Relaxed surfaces of CsB6Ti12N6O6 (P-62m)

Miller indices refer to the conventional cell with roughly a = 5.2 Å, c = 15.2 Å. A slab's termination, or an adsorbate's site, needn't be the most stable one. Unless it was free, the lattice is the bulk crystal's, which may come from another functional.

A (0001) slab (12 B, 2 Cs, 12 N, 12 O and 24 Ti atoms), relaxed in r2SCAN+rVV10:
62
Lattice="5.1728 0 0 0 8.9596 0 0 0 31.5817" pbc="T T F"
Cs 0.013 0 8.466
O 1.72 0 10.716
O 4.316 1.473 10.714
O 1.72 2.972 10.725
O 4.31 4.48 10.722
O 1.72 5.987 10.725
O 4.316 7.486 10.714
Ti 3.452 2.987 11.689
Ti 0.872 4.48 11.673
Ti 3.452 5.972 11.689
Ti 3.427 0 11.762
Ti 0.865 1.505 11.766
Ti 0.865 7.455 11.766
N 5.17 0 12.91
N 2.59 1.5 12.901
N 5.169 2.994 12.886
N 2.586 4.48 12.873
N 5.169 5.965 12.886
N 2.59 7.459 12.901
Ti 4.311 4.48 14.147
Ti 1.724 0 14.17
Ti 4.308 1.494 14.164
Ti 1.725 2.988 14.154
Ti 1.725 5.971 14.154
Ti 4.308 7.465 14.164
B 3.448 0 15.8
B 5.172 0 15.798
B 0.862 1.493 15.795
B 2.586 1.493 15.795
B 3.448 2.987 15.787
B 5.172 2.986 15.787
B 0.861 4.48 15.782
B 2.586 4.48 15.783
B 3.448 5.973 15.787
B 5.172 5.973 15.787
B 0.862 7.466 15.795
B 2.586 7.466 15.795
Ti 1.724 0 17.435
Ti 4.311 1.492 17.428
Ti 1.722 2.985 17.418
Ti 4.31 4.48 17.412
Ti 1.722 5.974 17.418
Ti 4.311 7.468 17.428
N 5.172 0 18.709
N 2.583 1.486 18.696
N 0.003 2.98 18.681
N 2.584 4.48 18.671
N 0.003 5.98 18.681
N 2.583 7.474 18.696
Ti 3.451 2.975 19.815
Ti 0.84 4.48 19.82
Ti 3.451 5.985 19.815
Ti 3.459 0 19.909
Ti 0.865 1.493 19.893
Ti 0.865 7.467 19.893
O 1.724 0 20.86
O 4.306 1.508 20.857
O 1.729 3.006 20.867
O 4.307 4.48 20.866
O 1.729 5.953 20.867
O 4.306 7.452 20.857
Cs 2.6 4.48 23.116

A (11-22) slab (30 B, 5 Cs, 30 N, 30 O and 60 Ti atoms), relaxed in r2SCAN+rVV10 with the first 62 atoms held:
155
Lattice="8.9596 0 0 0 16.0577 0 0 0 29.7314" pbc="T T F"
N 1.493 10.817 12.444
N 4.48 10.815 12.444
N 7.466 10.817 12.444
Ti 0 9.437 12.877
Ti 2.98 9.433 12.888
Ti 5.98 9.433 12.888
Ti 4.48 1.905 13.046
Ti 1.5 1.901 13.057
Ti 7.459 1.901 13.057
Ti 0 15.382 13.087
Ti 2.986 15.382 13.087
Ti 5.973 15.382 13.087
Cs 0 5.529 13.377
O 1.49 8.203 13.378
O 4.48 8.205 13.373
O 7.469 8.203 13.378
B 1.493 13.558 13.377
B 4.48 13.558 13.377
B 7.466 13.558 13.377
O 0 2.579 14.191
O 2.99 2.577 14.196
O 5.97 2.577 14.196
B 0 13.28 14.193
B 2.986 13.28 14.193
B 5.973 13.28 14.193
N 1.493 0.242 14.31
N 4.48 0.243 14.311
N 7.466 0.242 14.31
Ti 1.494 11.457 14.483
Ti 4.48 11.456 14.484
Ti 7.466 11.457 14.483
N 0 9.982 14.892
N 2.987 9.984 14.893
N 5.973 9.984 14.893
Ti 1.5 8.6 15.337
Ti 4.48 8.604 15.326
Ti 7.459 8.6 15.337
Ti 0 1.071 15.495
Ti 2.98 1.068 15.506
Ti 5.98 1.068 15.506
Ti 1.494 14.549 15.536
Ti 4.48 14.549 15.536
Ti 7.466 14.549 15.536
Cs 4.48 4.696 15.826
O 0 7.371 15.822
O 2.99 7.37 15.827
O 5.97 7.37 15.827
B 0 12.725 15.826
B 2.987 12.725 15.826
B 5.973 12.725 15.826
O 1.49 1.744 16.644
O 4.48 1.745 16.639
O 7.469 1.744 16.644
B 1.493 12.447 16.642
B 4.48 12.447 16.642
B 7.466 12.447 16.642
N 0 15.468 16.759
N 2.987 15.466 16.759
N 5.973 15.466 16.759
Ti 0 10.623 16.932
Ti 2.986 10.623 16.932
Ti 5.973 10.623 16.932
Ti 0 0.842 8.374
Ti 2.987 0.842 8.374
Ti 5.973 0.842 8.374
B 1.493 15.197 8.483
B 4.48 15.198 8.484
B 7.466 15.197 8.483
B 0 14.807 9.146
B 2.986 14.808 9.147
B 5.973 14.808 9.147
N 1.493 1.893 9.346
N 4.48 1.898 9.343
N 7.467 1.893 9.346
Ti 1.494 13.094 9.677
Ti 4.48 13.097 9.677
Ti 7.466 13.094 9.677
N 0 11.629 9.928
N 2.986 11.631 9.925
N 5.973 11.631 9.925
Ti 1.492 10.374 10.543
Ti 4.48 10.393 10.543
Ti 7.468 10.374 10.543
Ti 1.493 0.09 10.648
Ti 4.48 0.092 10.649
Ti 7.467 0.09 10.648
Ti 0 2.53 10.597
Ti 2.978 2.524 10.598
Ti 5.981 2.524 10.598
O 0 9.083 10.913
O 3 9.059 10.903
O 5.96 9.059 10.903
B 0 14.352 10.913
B 2.986 14.353 10.913
B 5.973 14.353 10.913
Cs 4.48 6.371 11.192
O 1.493 3.381 11.691
O 4.48 3.38 11.687
O 7.466 3.381 11.691
B 1.493 14.099 11.737
B 4.48 14.1 11.737
B 7.467 14.099 11.737
N 0 1.044 11.871
N 2.986 1.041 11.871
N 5.973 1.041 11.871
Ti 0 12.319 12.045
Ti 2.986 12.321 12.046
Ti 5.974 12.321 12.046
N 1.491 9.193 17.36
N 4.48 9.193 17.359
N 7.468 9.193 17.36
Ti 0 7.833 17.768
Ti 2.98 7.835 17.773
Ti 5.979 7.835 17.773
Ti 1.495 0.186 17.924
Ti 4.48 0.2 17.917
Ti 7.464 0.186 17.924
Ti 0 13.677 18.028
Ti 2.987 13.676 18.028
Ti 5.972 13.676 18.028
Cs 0 3.832 18.335
O 1.495 6.532 18.315
O 4.48 6.535 18.303
O 7.465 6.532 18.315
B 1.494 11.928 18.391
B 4.48 11.928 18.391
B 7.466 11.928 18.391
O 0 0.922 19.117
O 2.985 0.938 19.118
O 5.974 0.938 19.118
B 0 11.508 19.073
B 2.986 11.507 19.072
B 5.974 11.507 19.072
N 1.493 14.668 19.158
N 4.48 14.669 19.179
N 7.467 14.668 19.158
Ti 1.492 9.796 19.311
Ti 4.48 9.802 19.309
Ti 7.468 9.796 19.311
N 0 8.403 19.805
N 2.989 8.406 19.798
N 5.971 8.406 19.798
Ti 1.499 6.913 20.147
Ti 4.48 6.939 20.129
Ti 7.46 6.913 20.147
Ti 0 15.6 20.389
Ti 2.988 15.598 20.369
Ti 5.972 15.598 20.369
O 0 5.949 20.728
O 2.998 5.965 20.78
O 5.961 5.965 20.78
Cs 4.48 3.167 20.951
O 1.499 15.897 21.433
O 7.46 15.897 21.433
O 4.48 16.044 21.398

A (11-23) slab (30 B, 5 Cs, 30 N, 30 O and 60 Ti atoms), relaxed in r2SCAN+rVV10 with the first 62 atoms held:
155
Lattice="8.9596 0 0 4.4798 17.0675 0 0 0 29.4623" pbc="T T F"
B 5.973 13.54 12.823
B 8.96 13.54 12.823
B 11.946 13.54 12.823
Ti 4.48 15.387 12.798
Ti 7.466 15.387 12.797
Ti 10.453 15.387 12.797
Ti 1.5 0.873 13.138
Ti 4.48 0.879 13.127
Ti 7.459 0.873 13.138
Ti 2.986 11.301 13.616
Ti 5.973 11.301 13.616
Ti 8.96 11.301 13.616
B 4.48 13.148 13.591
B 7.466 13.148 13.591
B 10.453 13.148 13.591
N 4.48 9.784 13.809
N 7.466 9.785 13.81
N 10.453 9.785 13.81
Cs 8.96 4.418 13.975
Ti 8.96 8.357 14.04
Ti 2.98 8.352 14.051
Ti 5.98 8.352 14.051
N 5.973 16.119 14.139
N 8.96 16.12 14.14
N 11.946 16.119 14.139
O 2.99 1.379 14.361
O 5.97 1.379 14.361
O 8.96 1.381 14.356
O 4.48 7.067 14.354
O 7.469 7.064 14.359
O 10.45 7.064 14.359
B 4.48 12.364 15.127
B 7.466 12.364 15.127
B 10.453 12.364 15.127
Ti 5.973 14.211 15.101
Ti 8.96 14.211 15.101
Ti 11.946 14.211 15.101
Ti 4.48 16.77 15.431
Ti 7.459 16.765 15.441
Ti 10.46 16.765 15.441
Ti 4.48 10.125 15.92
Ti 7.466 10.126 15.92
Ti 10.453 10.126 15.92
B 5.973 11.972 15.894
B 8.96 11.972 15.894
B 11.946 11.972 15.894
N 2.987 8.609 16.114
N 5.973 8.609 16.114
N 8.96 8.608 16.113
Cs 4.48 3.242 16.278
Ti 4.48 7.181 16.344
Ti 7.459 7.176 16.355
Ti 10.46 7.176 16.355
N 4.48 14.945 16.444
N 7.466 14.943 16.443
N 10.453 14.943 16.443
O 1.49 0.203 16.665
O 4.48 0.206 16.66
O 7.469 0.203 16.665
O 2.99 5.888 16.663
O 5.97 5.888 16.663
O 8.96 5.891 16.658
B 5.973 15.871 8.217
B 8.96 15.872 8.218
B 11.946 15.871 8.217
Ti 2.986 0.509 8.351
Ti 5.973 0.509 8.351
Ti 8.96 0.508 8.351
B 4.48 15.392 8.816
B 7.466 15.393 8.817
B 10.453 15.393 8.817
N 4.48 12.13 9.133
N 7.466 12.137 9.132
N 10.453 12.137 9.132
Ti 5.973 13.619 9.095
Ti 8.96 13.624 9.096
Ti 11.946 13.619 9.095
Cs 8.96 6.959 9.438
N 1.492 1.408 9.462
N 4.48 1.41 9.463
N 7.468 1.408 9.462
Ti 2.986 10.805 9.566
Ti 5.973 10.805 9.566
Ti 8.96 10.833 9.574
O 7.483 9.447 9.713
O 10.436 9.447 9.713
O 4.48 9.464 9.735
B 4.48 14.685 10.498
B 7.466 14.686 10.499
B 10.453 14.686 10.499
Ti 5.972 16.499 10.497
Ti 8.96 16.502 10.498
Ti 11.947 16.499 10.497
Ti 2.979 1.849 10.793
Ti 5.981 1.849 10.793
Ti 8.96 1.853 10.795
Ti 4.48 12.509 11.326
Ti 7.464 12.514 11.329
Ti 10.455 12.514 11.329
B 5.972 14.313 11.278
B 8.96 14.315 11.278
B 11.947 14.313 11.278
N 2.989 10.969 11.506
N 5.971 10.969 11.506
N 8.96 10.975 11.513
Ti 4.48 9.484 11.718
N 2.986 0.195 11.84
N 5.974 0.195 11.84
N 8.96 0.198 11.842
Ti 7.455 9.512 11.755
Ti 10.464 9.512 11.755
O 1.492 2.548 11.999
O 4.48 2.537 12
O 7.468 2.548 11.999
Cs 4.48 5.527 11.987
O 2.991 8.211 12.02
O 5.969 8.211 12.02
O 8.96 8.221 12.009
Ti 4.48 12.98 17.441
Ti 7.468 12.986 17.44
Ti 10.451 12.986 17.44
B 2.987 11.191 17.544
B 5.973 11.191 17.544
B 8.96 11.192 17.544
Ti 5.979 15.548 17.715
Ti 11.94 15.548 17.715
Ti 8.96 15.577 17.735
Ti 2.988 8.941 18.129
Ti 5.972 8.941 18.129
Ti 8.96 8.948 18.128
B 4.48 10.672 18.155
B 7.466 10.672 18.154
B 10.454 10.672 18.154
N 4.48 7.483 18.436
N 7.47 7.489 18.425
N 10.449 7.489 18.425
Ti 2.982 5.972 18.566
Ti 5.977 5.972 18.566
Ti 8.96 6 18.556
N 5.972 13.8 18.693
N 8.96 13.809 18.685
N 11.947 13.8 18.693
Cs 8.96 2.097 18.846
O 1.483 4.935 19.035
O 4.48 4.915 18.958
O 7.476 4.935 19.035
O 4.48 16.095 18.995
O 7.461 16.079 18.993
O 10.458 16.079 18.993
Ti 4.48 14.54 20.054
Ti 7.465 14.538 20.057
Ti 10.454 14.538 20.057
O 8.96 14.636 21.13
O 5.97 14.662 21.129
O 11.949 14.662 21.129

A (11-21) slab (30 B, 5 Cs, 30 N, 30 O and 60 Ti atoms), relaxed in r2SCAN+rVV10 with the first 62 atoms held:
155
Lattice="8.9596 0 0 4.4798 15.4202 0 0 0 30.255" pbc="T T F"
O 2.99 8.832 12.715
O 5.97 8.832 12.715
O 8.96 8.832 12.71
B 4.48 13.974 12.714
B 7.466 13.974 12.714
B 10.453 13.974 12.714
Cs 4.48 6.192 13.139
Ti 5.973 12.219 13.29
Ti 8.96 12.219 13.29
Ti 11.946 12.219 13.29
Ti 2.98 2.558 13.399
Ti 5.98 2.558 13.399
Ti 8.96 2.56 13.387
Ti 1.494 0.02 13.837
Ti 4.48 0.019 13.838
Ti 7.466 0.02 13.837
N 4.48 10.829 13.928
N 7.466 10.83 13.928
N 10.453 10.83 13.928
O 1.49 3.407 14.416
O 4.48 3.408 14.41
O 7.469 3.407 14.416
B 4.48 13.685 14.414
B 7.466 13.685 14.414
B 10.453 13.685 14.414
Ti 2.98 9.535 14.586
Ti 5.98 9.535 14.586
Ti 8.96 9.537 14.574
N 2.987 1.12 14.899
N 5.973 1.12 14.899
N 8.96 1.121 14.899
O 4.48 8.399 15.26
O 7.469 8.398 15.265
O 10.45 8.398 15.265
B 5.973 13.54 15.264
B 8.96 13.54 15.263
B 11.946 13.54 15.264
Cs 8.96 5.758 15.688
Ti 4.48 11.786 15.84
Ti 7.466 11.786 15.839
Ti 10.453 11.786 15.839
Ti 1.5 2.125 15.949
Ti 4.48 2.127 15.937
Ti 7.459 2.125 15.949
Ti 4.48 15.006 16.388
Ti 7.466 15.006 16.387
Ti 10.453 15.006 16.387
N 5.973 10.396 16.478
N 8.96 10.395 16.477
N 11.946 10.396 16.478
O 2.99 2.973 16.965
O 5.97 2.973 16.965
O 8.96 2.974 16.96
B 5.973 13.251 16.963
B 8.96 13.251 16.963
B 11.946 13.251 16.963
Ti 4.48 9.103 17.124
Ti 7.459 9.101 17.136
Ti 10.46 9.101 17.136
N 1.493 0.686 17.449
N 4.48 0.687 17.449
N 7.466 0.686 17.449
Ti 5.973 13.046 8.325
Ti 11.947 13.046 8.325
Ti 8.96 13.051 8.324
N 4.48 11.715 8.748
N 7.467 11.72 8.747
N 10.452 11.72 8.747
Ti 1.493 0.857 8.866
Ti 4.48 0.859 8.867
Ti 7.467 0.857 8.866
B 4.48 14.548 9.276
B 7.466 14.549 9.275
B 10.453 14.549 9.275
Ti 5.976 10.55 9.569
Ti 11.944 10.55 9.569
Ti 8.96 10.566 9.572
N 2.987 1.973 9.706
N 5.973 1.973 9.706
N 8.96 1.975 9.705
O 4.48 9.317 10.141
O 7.48 9.297 10.135
O 10.439 9.297 10.135
B 5.973 14.402 10.148
B 8.96 14.404 10.148
B 11.946 14.402 10.148
Cs 8.96 6.684 10.814
Ti 4.48 12.689 10.755
Ti 7.465 12.694 10.754
Ti 10.454 12.694 10.754
Ti 1.501 2.791 10.87
Ti 4.48 2.796 10.869
Ti 7.459 2.791 10.87
Ti 2.987 0.395 11.283
Ti 5.973 0.395 11.283
Ti 8.96 0.396 11.284
N 5.971 11.281 11.38
N 8.96 11.286 11.384
N 11.948 11.281 11.38
O 2.987 3.804 11.802
O 5.972 3.804 11.802
O 8.96 3.804 11.796
B 5.973 14.112 11.872
B 8.96 14.114 11.872
B 11.946 14.112 11.872
Ti 4.48 9.93 12.002
Ti 7.455 9.958 12.025
Ti 10.464 9.958 12.025
N 1.493 1.519 12.344
N 4.48 1.522 12.344
N 7.466 1.519 12.344
O 2.983 7.899 17.847
O 5.977 7.899 17.847
O 8.96 7.903 17.839
B 4.48 13.096 17.853
B 7.465 13.097 17.853
B 10.454 13.097 17.853
Cs 4.48 5.274 18.312
Ti 5.972 11.289 18.401
Ti 8.96 11.296 18.397
Ti 11.947 11.289 18.401
Ti 2.984 1.669 18.466
Ti 5.976 1.669 18.466
Ti 8.96 1.684 18.457
N 4.48 9.927 18.968
N 7.467 9.932 18.967
N 10.452 9.932 18.967
Ti 5.972 14.618 18.968
Ti 8.96 14.618 18.968
Ti 11.947 14.618 18.968
O 1.494 2.589 19.54
O 4.48 2.571 19.542
O 7.465 2.589 19.54
Ti 2.98 8.559 19.607
Ti 5.98 8.559 19.607
Ti 8.96 8.583 19.588
B 4.48 12.788 19.643
B 7.466 12.793 19.643
B 10.453 12.793 19.643
N 2.987 0.294 19.922
N 5.972 0.294 19.922
N 8.96 0.299 19.944
B 5.973 12.706 20.155
B 8.96 12.707 20.154
B 11.946 12.706 20.155
O 4.48 7.706 20.337
O 7.479 7.732 20.39
O 10.44 7.732 20.39
Ti 1.491 1.399 20.986
Ti 4.48 1.402 21.007
Ti 7.468 1.399 20.986
Cs 8.96 5.048 21.123
O 8.96 1.991 21.94
O 2.98 1.844 21.998
O 5.98 1.844 21.998

A (11-20) slab (30 B, 5 Cs, 30 N, 30 O and 60 Ti atoms), relaxed in r2SCAN+rVV10 with the first 71 atoms held:
155
Lattice="8.9596 0 0 0 15.2017 0 0 0 30.1743" pbc="T T F"
B 1.493 0 12.501
B 4.48 0 12.501
B 7.466 0 12.501
Ti 1.5 4.063 12.505
Ti 4.48 4.063 12.493
Ti 7.459 4.063 12.505
Ti 1.5 11.139 12.505
Ti 4.48 11.139 12.493
Ti 7.459 11.139 12.505
Ti 0 1.633 13.363
Ti 2.986 1.633 13.363
Ti 5.973 1.633 13.363
O 0 5.069 13.359
O 2.99 5.069 13.365
O 5.97 5.069 13.365
O 0 10.132 13.359
O 2.99 10.132 13.365
O 5.97 10.132 13.365
Ti 0 13.568 13.363
Ti 2.986 13.568 13.363
Ti 5.973 13.568 13.363
B 1.493 0 14.225
B 4.48 0 14.225
B 7.466 0 14.225
N 1.493 2.896 14.225
N 4.48 2.897 14.225
N 7.466 2.896 14.225
Cs 4.48 7.601 14.225
N 1.493 12.306 14.225
N 4.48 12.305 14.225
N 7.466 12.306 14.225
B 0 0 15.087
B 2.986 0 15.087
B 5.973 0 15.087
Ti 0 4.063 15.079
Ti 2.98 4.063 15.091
Ti 5.98 4.063 15.091
Ti 0 11.139 15.079
Ti 2.98 11.139 15.091
Ti 5.98 11.139 15.091
Ti 1.494 1.633 15.949
Ti 4.48 1.633 15.95
Ti 7.466 1.633 15.949
O 4.48 5.069 15.946
O 4.48 10.132 15.946
Ti 1.494 13.568 15.949
Ti 4.48 13.568 15.95
Ti 7.466 13.568 15.949
O 1.49 5.069 15.951
O 7.469 5.069 15.951
O 1.49 10.132 15.951
O 7.469 10.132 15.951
B 0 0 16.811
B 2.987 0 16.811
B 5.973 0 16.811
N 0 2.897 16.811
N 2.987 2.896 16.811
N 5.973 2.896 16.811
Cs 0 7.601 16.811
N 0 12.305 16.811
N 2.987 12.306 16.811
N 5.973 12.306 16.811
B 1.493 0 17.674
B 4.48 0 17.674
B 7.466 0 17.674
Ti 1.5 4.063 17.678
Ti 4.48 4.063 17.666
Ti 7.459 4.063 17.678
Ti 1.5 11.139 17.678
Ti 4.48 11.139 17.666
Ti 7.459 11.139 17.678
Ti 0 1.632 8.324
Ti 2.986 1.639 8.328
Ti 5.973 1.639 8.328
Ti 0 13.569 8.324
Ti 2.986 13.563 8.328
Ti 5.973 13.563 8.328
B 1.494 0 9.014
B 4.48 0 9.013
B 7.466 0 9.014
N 1.494 2.875 8.968
N 4.48 2.878 8.97
N 7.466 2.875 8.968
N 1.494 12.327 8.968
N 4.48 12.323 8.97
N 7.466 12.327 8.968
B 0 0 9.899
B 2.987 0 9.899
B 5.972 0 9.899
Ti 0 3.874 9.976
Ti 2.987 3.895 9.98
Ti 5.973 3.895 9.98
Ti 0 11.328 9.976
Ti 2.987 11.307 9.98
Ti 5.973 11.307 9.98
O 1.482 5.013 10.741
O 4.48 4.993 10.749
O 7.478 5.013 10.741
O 1.482 10.189 10.741
O 4.48 10.209 10.749
O 7.478 10.189 10.741
Ti 1.495 1.579 10.781
Ti 4.48 1.582 10.782
Ti 7.465 1.579 10.781
Ti 1.495 13.623 10.781
Ti 4.48 13.619 10.782
Ti 7.465 13.623 10.781
B 0 0 11.649
B 2.986 0 11.649
B 5.973 0 11.649
N 0 2.862 11.64
N 2.986 2.865 11.637
N 5.974 2.865 11.637
N 0 12.339 11.64
N 2.986 12.337 11.637
N 5.974 12.337 11.637
Cs 0 7.601 11.659
Ti 0 1.684 18.549
Ti 0 13.518 18.549
Ti 2.987 1.687 18.552
Ti 5.973 1.687 18.552
O 0 5.129 18.572
O 2.985 5.128 18.583
O 5.974 5.128 18.583
O 0 10.073 18.572
O 2.985 10.074 18.583
O 5.974 10.074 18.583
Ti 2.987 13.514 18.552
Ti 5.973 13.514 18.552
N 1.493 2.934 19.348
N 4.48 2.935 19.339
N 7.467 2.934 19.348
N 1.493 12.268 19.348
N 4.48 12.267 19.339
N 7.467 12.268 19.348
B 1.493 0 19.512
B 4.48 0 19.513
B 7.467 0 19.512
Cs 4.48 7.601 19.58
B 0 0 20.038
B 2.986 0 20.037
B 5.973 0 20.037
Ti 0 4.157 20.179
Ti 2.977 4.171 20.201
Ti 5.982 4.171 20.201
Ti 0 11.045 20.179
Ti 2.977 11.031 20.201
Ti 5.982 11.031 20.201
O 1.482 4.891 21.098
O 4.48 4.881 21.08
O 7.478 4.891 21.098
O 1.482 10.31 21.098
O 4.48 10.321 21.08
O 7.478 10.31 21.098
Cs 0 7.601 21.795

A (10-11) slab (18 B, 3 Cs, 18 N, 18 O and 36 Ti atoms), relaxed in r2SCAN+rVV10 with the first 33 atoms held:
93
Lattice="5.1728 0 0 2.5864 15.8481 0 0 0 29.0661" pbc="T T F"
N 2.586 11.382 12.282
N 2.586 1.513 12.487
Ti 4.311 12.593 12.639
Ti 0.854 2.631 12.817
O 4.307 3.596 13.101
O 1.726 8.874 13.103
B 2.586 14.16 13.1
B 6.035 14.16 13.101
Ti 3.453 9.842 13.378
Ti 4.311 15.726 13.562
N 5.173 10.96 13.714
Cs 2.586 6.025 13.817
N 5.173 1.089 13.919
Ti 6.897 12.171 14.071
Ti 3.453 2.207 14.256
O 1.726 3.175 14.53
O 4.307 8.453 14.532
B 3.449 13.738 14.533
B 5.173 13.738 14.533
Ti 6.027 9.418 14.817
Ti 6.897 15.304 14.994
N 2.586 10.536 15.146
N 2.586 0.667 15.351
Ti 4.311 11.749 15.504
Ti 0.866 1.788 15.675
O 4.312 2.751 15.969
O 1.726 8.032 15.962
B 2.586 13.315 15.965
B 6.035 13.315 15.965
Ti 3.453 8.994 16.256
Ti 4.311 14.882 16.427
N 5.173 10.116 16.579
N 5.173 0.246 16.784
N 4.9 2.735 8.295
Ti 6.932 13.92 8.476
O 1.754 4.724 8.733
Ti 3.361 3.762 8.771
B 5.119 15.304 8.787
B 3.439 15.355 8.787
O 4.489 10.126 8.872
Ti 4.296 1.103 9.232
Ti 5.996 11.125 9.251
N 2.566 12.279 9.331
N 2.576 2.313 9.66
Ti 0.802 3.417 9.722
Cs 5.406 7.235 9.759
Ti 4.272 13.47 9.832
O 4.291 4.445 10.229
O 1.76 9.739 10.233
B 2.573 15.003 10.246
B 6.018 15.01 10.232
Ti 3.45 10.74 10.342
Ti 1.71 0.688 10.664
N 5.174 11.822 10.856
N 5.141 1.897 11.017
Ti 6.884 13.041 11.248
Ti 3.41 3.022 11.459
O 1.708 3.979 11.684
O 4.332 9.31 11.687
B 3.444 14.575 11.67
B 5.169 14.58 11.682
Ti 6.028 10.263 11.975
Ti 4.304 0.282 12.127
Ti 6.893 11.347 16.936
Ti 3.424 1.381 17.104
O 1.732 2.315 17.38
O 4.297 7.653 17.398
B 3.447 12.902 17.394
B 5.171 12.896 17.383
Ti 6.008 8.603 17.602
Ti 6.886 14.437 17.815
N 2.562 9.732 18.045
Cs 5.054 4.753 18.175
N 5.177 15.658 18.215
Ti 4.303 10.94 18.398
Ti 0.871 0.891 18.736
O 4.344 1.883 18.827
O 1.71 7.188 18.841
B 2.576 12.472 18.816
B 6.022 12.465 18.832
Ti 4.272 14.007 19.229
Ti 3.412 8.188 19.344
N 5.181 9.316 19.408
N 2.561 15.19 19.73
Ti 3.414 0.52 19.82
Ti 1.723 10.522 19.824
O 1.877 1.437 20.218
O 4.371 6.916 20.319
Ti 5.98 7.873 20.31
B 3.445 12.126 20.274
B 5.122 12.175 20.277
Ti 6.938 13.553 20.59
N 2.342 8.906 20.765
